Relaxed surfaces of NiScAlO4 (P4122)

Miller indices refer to the conventional cell with roughly a = 5.9 Å, c = 8.3 Å. A slab's termination, or an adsorbate's site, needn't be the most stable one. Unless it was free, the lattice is the bulk crystal's, which may come from another functional.

A (110) slab (16 Al, 16 Ni, 64 O and 16 Sc atoms), relaxed in r2SCAN+U:
112
Lattice="8.3518 0 0 0 8.3541 0 0 0 31.636" pbc="T T F"
O 4.071 1.108 8.473
O 6.24 3.138 8.485
Sc 4.132 3.177 8.496
O 4.2 5.216 8.485
Sc 6.307 5.178 8.496
O 6.369 7.246 8.473
O 0.029 1.015 8.552
Ni 2.002 0.95 8.636
O 2.218 2.953 8.638
O 8.222 5.401 8.638
O 2.059 7.339 8.552
Ni 0.086 7.404 8.636
Al 5.22 0 9.002
Al 7.391 2.138 9.396
Al 3.049 6.216 9.396
O 6.149 0.962 10.356
O 4.29 7.392 10.356
Sc 2.023 3.077 10.58
O 8.297 3.134 10.616
O 4.18 3.16 10.613
O 2.143 5.221 10.616
O 6.259 5.194 10.613
Sc 0.065 5.277 10.58
O 2.077 1.013 10.733
Ni 4.023 1.178 10.726
Ni 6.417 7.176 10.726
O 0.011 7.341 10.733
Al 5.22 4.177 11.649
Al 1.044 0 11.721
Sc 6.275 1.117 12.587
Sc 4.165 7.237 12.587
O 4.174 1.032 12.714
O 8.327 1.054 12.724
O 2.069 3.124 12.73
O 6.26 3.141 12.665
Ni 0.003 3.186 12.724
O 0.019 5.231 12.73
Ni 2.085 5.168 12.724
O 4.18 5.213 12.665
O 2.113 7.3 12.724
O 6.266 7.322 12.714
Al 3.106 2.101 13.737
Al 7.334 6.253 13.737
O 6.248 1.051 14.718
O 4.181 3.124 14.734
Ni 6.262 3.165 14.733
Ni 4.178 5.189 14.733
O 6.259 5.23 14.734
O 4.192 7.303 14.718
O 2.089 1.031 14.785
O 8.34 3.172 14.818
O 2.1 5.182 14.818
O -0.001 7.323 14.785
Sc 8.347 1.123 14.856
Sc 2.093 7.231 14.856
Al 5.22 0 15.783
Al 1.044 4.177 15.853
O 4.164 1.005 16.818
Sc 4.171 3.054 16.781
Sc 6.269 5.3 16.781
O 6.276 7.35 16.818
Ni 2.086 1.012 16.903
O 0.005 1.053 16.903
O 2.072 3.126 16.919
O 6.264 3.146 16.851
O 0.016 5.228 16.919
O 4.175 5.209 16.851
Ni 0.002 7.342 16.903
O 2.083 7.301 16.903
Al 7.282 2.076 17.899
Al 3.158 6.279 17.899
Ni 4.179 0.991 18.912
O 6.245 1.054 18.907
O 4.151 3.123 18.912
O 8.35 3.145 18.922
O 2.09 5.209 18.922
O 6.289 5.231 18.912
O 4.194 7.301 18.907
Ni 6.26 7.363 18.912
O 2.084 1.036 18.972
Sc 2.099 3.06 19.049
Sc 8.341 5.294 19.049
O 0.004 7.318 18.972
Al 5.22 4.177 19.916
Al 1.044 0 19.987
Ni 8.198 2.999 20.911
O 6.253 3.164 20.903
O 4.187 5.191 20.903
Ni 2.241 5.355 20.911
O 0.004 1.017 21.023
O 4.121 1.044 21.021
O 2.084 7.337 21.023
O 6.319 7.311 21.021
Sc 6.199 1.1 21.056
Sc 4.241 7.254 21.056
O 1.973 3.215 21.28
O 0.115 5.139 21.28
Al 3.215 2.039 22.241
Al 7.225 6.315 22.241
Al 1.044 4.177 22.634
O 6.394 1.224 22.999
Ni 6.178 3.227 23.001
Ni 4.262 5.127 23.001
O 4.046 7.13 22.999
Sc 8.308 1 23.141
O 4.205 3.162 23.084
O 6.235 5.192 23.084
Sc 2.131 7.354 23.141
O 2.064 1.039 23.151
O 8.247 3.069 23.163
O 2.193 5.285 23.163
O 0.024 7.315 23.151

A (110) slab (16 Al, 16 Ni, 64 O and 16 Sc atoms, net moment 1.2 μB), relaxed in r2SCAN+U with the first 48 atoms held:
112
Lattice="8.3518 0 0 0 8.3541 0 0 0 30.6045" pbc="T T F"
O 2.099 1.005 11.689
Sc 2.088 3.058 11.743
O 8.343 3.151 11.677
O 2.097 5.203 11.677
Sc 0 5.296 11.743
O 8.341 7.349 11.689
Al 1.044 0 12.726
Al 5.22 4.177 12.698
O 4.167 1.026 13.747
Sc 6.264 1.119 13.681
O 6.275 3.172 13.735
O 4.165 5.182 13.735
Sc 4.176 7.235 13.681
O 6.273 7.328 13.747
O 0.009 1.054 13.774
O 2.077 3.111 13.795
Ni 0 3.173 13.797
O 0.011 5.243 13.795
Ni 2.088 5.181 13.797
O 2.079 7.301 13.774
Al 3.132 2.075 14.8
Al 7.308 6.279 14.8
O 6.255 1.054 15.827
O 4.187 3.111 15.805
Ni 6.264 3.173 15.804
Ni 4.176 5.181 15.804
O 6.253 5.243 15.805
O 4.185 7.301 15.827
O 2.097 1.026 15.854
Sc 0 1.119 15.92
O 8.341 3.172 15.866
O 2.099 5.182 15.866
Sc 2.088 7.235 15.92
O 8.343 7.328 15.854
Al 5.22 0 16.875
Al 1.044 4.177 16.903
O 4.165 1.005 17.912
Sc 4.176 3.058 17.858
O 6.273 3.151 17.924
O 4.167 5.203 17.924
Sc 6.264 5.296 17.858
O 6.275 7.349 17.912
Ni 2.088 1.004 17.974
O 0.011 1.066 17.972
O 2.079 3.124 17.951
O 0.009 5.231 17.951
O 2.077 7.288 17.972
Ni 0 7.35 17.974
O 4.395 3.344 7.477
O 6.045 5.01 7.477
O 1.934 0.884 7.575
Sc 8.266 1.14 7.609
O 6.205 1.202 7.556
Ni 6.258 3.15 7.595
O 8.208 3.201 7.577
O 2.232 5.153 7.577
Ni 4.182 5.204 7.595
Sc 2.174 7.214 7.609
O 4.235 7.152 7.556
O 0.154 7.47 7.575
Al 5.22 0 8.464
Al 1.044 4.177 8.501
O 4.152 0.993 9.547
Sc 4.144 3.034 9.492
Sc 6.296 5.32 9.492
O 6.288 7.361 9.547
Ni 2.061 0.991 9.579
O 8.341 1.077 9.648
O 2.069 3.119 9.599
O 0.019 5.235 9.599
O 2.099 7.277 9.648
Ni 0.027 7.363 9.579
O 6.248 3.165 9.655
O 4.191 5.189 9.655
Al 7.299 2.102 10.634
Al 3.141 6.252 10.634
Ni 4.169 1 11.6
Ni 6.27 7.354 11.6
O 6.251 1.065 11.66
O 4.178 3.114 11.678
O 6.261 5.24 11.678
O 4.189 7.289 11.66
Al 7.305 2.101 18.946
Al 3.135 6.254 18.946
Ni 4.188 1.003 19.98
O 6.259 1.066 19.995
Sc 2.085 3.054 20.048
O 4.173 3.11 20.032
O 8.342 3.152 20.006
O 2.098 5.202 20.006
O 6.266 5.244 20.032
Sc 0.003 5.3 20.048
O 4.181 7.288 19.995
Ni 6.251 7.351 19.98
O 2.119 1.012 20.069
O 8.321 7.342 20.069
Al 1.044 0 21.097
Al 5.22 4.177 21.068
Sc 6.374 1.16 21.99
Ni 8.309 3.106 22.049
Ni 2.131 5.248 22.049
Sc 4.066 7.194 21.99
O 0.021 1.079 22.087
O 6.282 3.158 22.072
O 4.157 5.196 22.072
O 2.067 7.275 22.087
O 4.213 1.003 22.175
O 2.031 3.185 22.165
O 0.057 5.169 22.165
O 6.227 7.351 22.175
Al 3.123 2.104 23.052
Al 7.316 6.25 23.052

A (001) slab (16 Al, 16 Ni, 64 O and 16 Sc atoms), relaxed in r2SCAN+U:
112
Lattice="8.3541 0 0 0 8.3541 0 0 0 31.6037" pbc="T T F"
O 0.933 7.231 8.406
O 7.37 1.035 8.458
Sc 5.391 1.095 8.483
O 3.238 1.153 8.548
O 1.1 3.131 8.486
Sc 1.101 5.122 8.461
O 3.113 5.261 8.451
O 7.473 5.404 8.523
O 5.235 7.384 8.528
O 5.057 3.018 8.602
Ni 3.133 3.24 8.569
Ni 7.257 7.377 8.57
Al 2.059 8.353 8.937
Al 8.342 2.134 9.399
Al 4.236 6.224 9.368
O 1.162 0.957 10.302
O 3.004 7.438 10.347
Sc 7.182 5.237 10.413
Ni 5.223 3.217 10.531
O 5.282 1.057 10.642
O 7.337 3.109 10.559
O 3.113 3.267 10.65
O 1.004 5.199 10.601
O 5.137 5.267 10.595
O 7.274 7.319 10.645
Ni 0.868 7.183 10.706
Sc 3.299 1.34 10.756
Al 2.034 4.213 11.659
Al 6.282 8.342 11.662
Sc 7.235 3.085 12.633
Sc 3.067 7.238 12.626
Ni 1.02 0.978 12.684
O 3.127 1.035 12.744
O 7.341 1.003 12.689
O 1.036 3.079 12.657
O 5.183 3.109 12.67
O 3.092 5.22 12.692
Ni 5.189 5.187 12.65
O 7.296 5.191 12.674
O 1.012 7.286 12.697
O 5.171 7.318 12.662
Al 8.323 6.23 13.715
Al 4.199 2.106 13.763
O 1.066 1.004 14.746
O 3.137 7.307 14.73
O 5.239 1.03 14.758
Ni 7.351 1.006 14.756
Sc 1.106 3.058 14.755
O 3.166 3.132 14.783
O 7.328 3.126 14.771
O 1.038 5.197 14.751
Ni 3.165 5.197 14.762
O 5.239 5.186 14.752
Sc 5.281 7.233 14.761
O 7.333 7.282 14.767
Al 6.281 4.181 15.806
Al 2.104 8.351 15.8
O 7.343 1.046 16.823
O 3.151 1.051 16.835
O 1.062 3.148 16.848
O 3.156 5.25 16.839
Sc 1.104 5.299 16.845
Ni 7.342 7.335 16.844
Sc 5.283 1.119 16.851
Ni 3.174 3.172 16.85
O 5.243 3.174 16.86
O 7.314 5.225 16.876
O 1.062 7.346 16.854
O 5.215 7.335 16.855
Al 0.022 2.072 17.843
Al 4.146 6.302 17.891
O 1.006 1.069 18.936
O 5.213 1.098 18.949
O 7.304 3.143 18.862
O 3.164 3.175 18.917
Ni 5.197 3.199 18.922
O 0.994 5.214 18.944
O 5.189 5.246 18.909
O 3.118 7.341 18.932
O 7.269 7.312 18.914
Sc 3.058 1.093 18.973
Sc 7.244 5.294 18.98
Ni 1.012 7.345 18.956
Al 2.105 4.19 19.944
Al 6.211 8.319 19.947
Sc 7.476 2.838 20.85
Ni 5.044 5.349 20.9
O 7.29 0.911 20.956
O 3.159 1.069 21.047
O 1.105 3.12 20.964
O 3.097 5.213 20.961
O 0.96 7.265 21.011
O 5.181 7.333 21.005
Ni 1.046 0.961 21.075
Sc 3.005 7.295 21.193
O 5.339 3.221 21.304
O 7.181 5.094 21.259
Al 4.165 2.044 22.208
Al 0.059 6.308 22.238
Al 6.236 4.179 22.669
Ni 7.31 0.938 23.037
O 0.88 1.159 23.004
Ni 3.079 5.155 23.036
O 5.277 1.047 23.12
O 7.415 3.025 23.058
Sc 1.213 3.083 23.123
O 3.193 3.143 23.148
O 1.057 5.148 23.078
O 3.295 7.128 23.083
Sc 5.278 7.41 23.145
O 5.11 5.301 23.2
O 7.29 7.271 23.155

A (102) slab (24 Al, 24 Ni, 96 O and 24 Sc atoms), relaxed in r2SCAN+U:
168
Lattice="11.8145 0 0 0 14.4685 0 0 0 25.1298" pbc="T T F"
O 7.36 8.243 7.445
O 1.521 8.368 7.437
O 10.341 8.172 7.624
Ni 4.577 12.036 7.599
O 4.475 8.232 7.682
Ni 1.376 4.689 7.848
Al 7.395 9.905 7.793
Al 1.551 10.039 7.81
O 5.92 10.807 8.044
O 3.068 10.903 8.1
O 5.697 3.46 8.242
O 8.805 10.741 8.217
O 11.807 3.546 8.284
O 2.858 3.635 8.28
O 8.957 3.589 8.284
Sc 2.954 7.253 8.345
O 0.134 10.822 8.268
Ni 5.964 7.115 8.433
Sc 8.811 7.085 8.358
Ni 0.02 7.245 8.404
Sc 7.343 2.784 8.944
Sc 10.423 9.652 8.942
O 4.396 13.335 8.952
Sc 1.437 2.412 9.144
Al 4.399 4.153 9.108
Al 10.33 4.156 9.132
O 10.415 5.944 9.148
Sc 4.565 9.568 9.131
O 10.326 13.328 9.127
O 4.389 5.947 9.15
O 1.466 6.009 9.181
O 7.364 5.991 9.234
O 7.254 13.196 9.337
O 1.423 13.27 9.355
Al 4.52 0.463 9.629
Al 10.307 0.446 9.694
Sc 8.826 12.151 9.743
Ni 11.749 12.099 9.889
Sc 2.843 12.169 9.934
O 0.006 1.228 10.019
O 2.976 1.206 9.963
O 5.982 1.244 10.003
O 8.802 1.249 9.966
O 0.038 8.427 10.03
O 5.983 8.446 10.033
O 8.863 8.401 9.988
O 2.932 8.48 9.988
Ni 5.918 12.053 10.084
O 10.308 10.84 10.748
O 1.491 3.589 10.822
Ni 4.494 7.209 10.842
Ni 10.381 7.237 10.842
O 1.512 10.826 10.847
O 7.38 10.804 10.85
O 4.421 10.86 10.78
O 4.384 3.595 10.873
O 7.372 3.645 10.86
O 10.366 3.587 10.878
Al 1.484 5.409 10.881
Al 7.396 5.445 10.877
Al 1.444 9.04 10.9
Al 7.44 9.012 10.91
Ni 1.414 14.44 10.914
Ni 7.354 14.461 10.852
Ni 5.926 2.39 11.701
Sc 8.825 2.365 11.725
O 0.057 6.039 11.716
O 2.964 6.018 11.702
O 8.889 6.014 11.729
O 5.933 6.06 11.731
O 2.982 13.264 11.727
O 5.827 13.265 11.726
O 8.877 13.261 11.729
Sc 2.965 2.346 11.799
Ni 11.81 2.381 11.755
O 11.733 13.284 11.76
Al 10.296 10.278 12.438
O 4.432 8.479 12.542
Al 4.425 10.282 12.473
O 1.465 1.192 12.562
O 4.432 1.161 12.588
O 7.373 1.203 12.552
O 10.324 1.166 12.554
Sc 4.557 4.82 12.565
Sc 10.431 4.82 12.565
O 1.465 8.448 12.569
O 7.373 8.436 12.578
O 10.324 8.474 12.576
Sc 1.314 12.054 12.565
Sc 7.389 12.054 12.565
Al 4.425 13.827 12.658
Al 10.297 13.83 12.692
Sc 2.966 7.294 13.331
O 0.057 3.601 13.415
O 2.964 3.622 13.429
O 5.933 3.58 13.4
O 8.889 3.626 13.401
Ni 5.926 7.25 13.429
Sc 8.825 7.274 13.405
Ni 11.81 7.259 13.375
O 2.982 10.844 13.403
O 5.827 10.843 13.404
O 8.877 10.847 13.401
O 11.733 10.824 13.37
Al 1.444 0.599 14.23
Al 7.44 0.628 14.22
Al 1.483 4.231 14.25
Ni 1.414 9.668 14.216
Ni 4.494 2.431 14.289
Ni 10.381 2.403 14.288
Al 7.396 4.195 14.253
O 4.384 6.045 14.257
O 7.372 5.995 14.27
O 1.491 6.05 14.308
O 10.366 6.052 14.252
Ni 7.354 9.647 14.278
O 1.512 13.282 14.283
O 7.38 13.304 14.281
O 4.422 13.248 14.35
O 10.308 13.268 14.382
Ni 5.918 12.055 15.047
O 0.038 1.213 15.1
O 2.932 1.16 15.142
O 5.982 1.194 15.097
O 8.862 1.239 15.142
O 0.006 8.411 15.112
O 5.981 8.396 15.127
O 2.976 8.434 15.167
O 8.802 8.391 15.164
Sc 2.843 11.939 15.197
Ni 11.749 12.009 15.241
Al 10.307 9.193 15.436
Sc 8.826 11.957 15.387
Al 4.52 9.177 15.503
O 1.423 10.839 15.775
O 7.254 10.911 15.793
O 1.466 3.631 15.95
O 7.364 3.649 15.897
Sc 4.565 0.072 16
O 4.389 3.693 15.98
O 10.415 3.696 15.982
Al 4.399 5.486 16.023
Al 10.33 5.484 15.998
Sc 1.437 7.227 15.986
O 10.326 10.78 16.003
Sc 7.343 6.857 16.186
O 4.396 10.774 16.179
Sc 10.423 14.456 16.189
Ni 0.02 2.395 16.726
Ni 5.964 2.524 16.697
Sc 2.954 2.387 16.785
Sc 8.811 2.554 16.772
O 8.957 6.052 16.846
O 11.807 6.094 16.846
O 2.858 6.005 16.85
O 5.697 6.18 16.888
O 0.133 13.287 16.862
O 8.805 13.367 16.913
O 3.068 13.206 17.03
O 5.92 13.301 17.088
Ni 1.376 4.952 17.283
Al 1.55 14.069 17.32
Al 7.395 14.201 17.338
O 4.475 1.408 17.448
O 10.341 1.467 17.506
Ni 4.576 12.072 17.533
O 1.52 1.272 17.694
O 7.36 1.395 17.684

A (111) slab (24 Al, 24 Ni, 96 O and 24 Sc atoms), relaxed in r2SCAN+U:
168
Lattice="8.3541 0 0 0 18.6763 0 0 0 26.1076" pbc="T T F"
O 3.981 13.291 7.698
O 5.295 0.512 7.861
O 2.909 5.09 7.892
O 7.209 14.508 7.873
O 1.489 0.433 8.031
O 7.368 5.323 7.987
O 1.03 9.762 7.954
O 5.562 9.872 8.021
Ni 3.489 0.429 8.092
Ni 0.945 5.213 8.116
Ni 7.566 9.891 8.081
Ni 5.253 14.543 8.117
Sc 5.073 11.734 8.571
Sc 1.051 2.097 8.826
O 7.375 2.245 8.815
O 3.134 2.352 8.842
Al 3.797 3.911 8.786
Al 6.744 6.71 8.821
O 7.252 11.745 8.817
Al 7.992 13.293 8.779
Sc 2.972 6.929 8.873
O 5.036 6.97 8.922
O 5.175 16.299 8.894
Sc 7.199 16.318 8.851
O 0.996 6.897 9.011
O 0.835 16.278 8.993
Al 6.26 0.878 9.207
O 3.176 11.431 9.193
Al 1.98 10.197 9.305
O 7.246 8.354 9.475
Sc 3.089 13.438 9.535
Sc 7.212 3.998 9.624
Sc 5.133 8.994 9.748
Sc 1.18 18.013 9.731
O 1.01 4.116 9.787
O 5.163 4.256 9.791
O 3.067 8.768 9.766
O 1.034 13.529 9.752
O 7.346 18.219 9.757
O 5.268 13.492 9.877
O 3.247 18.18 9.899
Al 4.189 16.729 10.257
Al 0.129 7.451 10.418
O 7.236 6.066 10.586
O 1.065 1.381 10.725
Ni 3.151 1.363 10.717
O 5.245 1.455 10.662
O 3.044 5.986 10.698
O 0.918 10.694 10.693
O 5.269 10.769 10.716
Ni 7.261 10.887 10.714
O 3.122 15.333 10.673
O 7.259 15.37 10.727
Ni 0.994 15.383 10.769
Ni 5.066 6.071 10.856
Al 1.998 4.631 11.225
Al 6.236 14.012 11.258
O 3.09 3.27 11.629
Ni 5.17 3.265 11.642
O 7.284 3.258 11.62
O 5.233 7.926 11.64
Ni 1.018 12.615 11.621
O 3.101 12.615 11.624
Ni 3.188 7.938 11.699
O 7.319 12.646 11.654
O 1.064 17.242 11.708
O 5.24 17.226 11.667
Ni 7.376 17.238 11.654
O 1.098 7.927 11.753
Al 8.338 1.836 12.076
Al 4.172 11.238 12.068
Sc 5.287 0.456 12.417
O 3.17 9.82 12.541
O 7.317 9.795 12.536
Sc 1.115 9.873 12.542
O 7.334 0.461 12.577
O 0.975 5.145 12.588
O 5.156 5.1 12.628
Sc 7.213 5.104 12.63
O 1 14.439 12.626
Sc 3.04 14.438 12.565
O 5.185 14.459 12.627
O 3.139 0.466 12.65
Al 6.243 8.429 13.032
Al 2.066 17.716 13.077
O 5.152 2.324 13.521
O 0.979 2.369 13.481
Sc 3.036 2.365 13.478
O 3.157 7.007 13.532
O 7.317 7.003 13.459
O 1.008 11.686 13.482
O 5.177 11.706 13.483
Sc 7.217 11.707 13.544
Sc 5.292 16.272 13.567
O 7.347 16.325 13.568
O 3.139 16.35 13.573
Sc 1.11 7.012 13.692
Al 4.161 5.633 14.033
Al 8.349 14.907 14.041
O 1.063 8.92 14.442
O 5.241 8.903 14.401
O 5.275 18.218 14.356
Ni 7.365 18.207 14.409
Ni 0.993 4.204 14.467
O 3.107 4.211 14.489
O 7.267 4.198 14.48
Ni 3.199 8.907 14.455
O 3.142 13.499 14.455
Ni 5.195 13.531 14.488
O 7.278 13.53 14.485
O 1.056 18.219 14.469
Al 6.175 2.838 14.884
Al 2.059 12.133 14.851
Ni 0.889 1.398 15.253
Ni 5.171 10.762 15.34
O 7.221 1.483 15.411
O 1.068 6.014 15.447
O 5.243 6.088 15.384
Ni 7.329 6.105 15.392
O 3.082 10.775 15.382
O 7.3 10.812 15.436
Ni 3.084 15.259 15.395
O 1.092 15.376 15.393
O 5.095 15.452 15.417
O 3.059 1.403 15.524
Al 4.305 0.018 15.691
Al 0.012 9.416 15.852
O 7.424 7.965 16.21
O 1.092 12.653 16.232
O 0.986 3.213 16.318
O 5.187 3.353 16.322
O 7.244 17.377 16.343
O 3.169 7.926 16.352
Sc 5.357 8.132 16.378
O 5.212 12.616 16.357
Sc 0.956 17.151 16.361
Sc 3.035 3.47 16.485
Sc 7.266 12.707 16.574
O 3.069 17.791 16.634
Al 6.157 15.948 16.804
Al 2.083 6.59 16.902
O 7.353 14.714 16.916
O 5.173 0.572 17.098
O 5.012 9.867 17.116
O 0.859 0.499 17.187
Sc 7.149 0.539 17.236
O 0.998 9.846 17.215
Al 2.567 0.759 17.289
Al 7.974 3.558 17.323
O 7.312 5.117 17.267
O 3.198 5.224 17.294
Sc 5.228 5.372 17.283
Sc 3.022 9.827 17.258
Al 3.815 12.852 17.33
O 3.075 14.4 17.292
Sc 0.896 14.412 17.538
Ni 5.122 2.256 17.993
Ni 7.666 7.04 18.017
Ni 1.076 11.602 17.992
Ni 3.389 16.254 18.028
O 3.191 2.146 18.123
O 5.667 7.036 18.078
O 1.385 16.273 18.088
O 7.086 2.379 18.217
O 1.118 6.957 18.248
O 3.032 11.638 18.236
O 5.207 16.384 18.155
O 8.158 12.854 18.411
